Relaxed point defects in Ni3Sn4 (C2/m)

Each is one defect in a periodic cell, named by the atoms that it adds and removes. Nearby atoms may have rearranged, and its site needn't be the most stable one. Unless it was free, the lattice is the bulk crystal's, which may come from another functional.

One interstitial H atom (HNi15Sn20), relaxed in r2SCAN with the lattice free:
36
Lattice="6.0846 6.1615 -0.0076 -4.71 6.1393 -5.011 -7.4219 2.0393 5.0366" pbc="T T T"
Sn -0.965 8.177 -4.074
Sn 1.858 10.222 -3.46
Sn -4.258 8.013 -3.408
Ni -2.493 6.086 -3.32
Ni -2.554 10.223 -3.333
Ni -2.113 4.069 -1.674
Ni -2.147 8.175 -1.701
Ni -2.134 12.278 -1.699
Sn -0.416 6.137 -1.566
Sn -6.507 8.167 -1.553
Sn -0.424 10.24 -1.584
Sn 2.388 8.187 -0.955
Sn -3.678 6.101 -0.923
Sn -9.749 8.179 -0.903
Sn -3.675 10.231 -0.907
Ni 0.013 4.074 0.007
Ni -6.041 6.12 -0.001
Ni 0.026 8.212 -0.028
Ni -6.034 10.212 0.009
Ni -6.037 14.282 -0.01
Sn -2.341 4.069 0.945
Sn 3.733 6.128 0.918
Sn -2.325 8.179 0.934
Sn -8.38 6.102 0.957
H 0.557 4.075 1.467
Sn -5.592 4.08 1.574
Sn 0.46 6.282 1.606
Sn -5.579 8.173 1.576
Ni -3.866 2.048 1.689
Ni -3.881 6.126 1.689
Ni -3.866 10.225 1.709
Ni -3.492 4.076 3.34
Ni -3.478 8.171 3.33
Sn -1.792 6.105 3.449
Sn -7.849 4.048 3.466
Sn -5.044 6.124 4.065
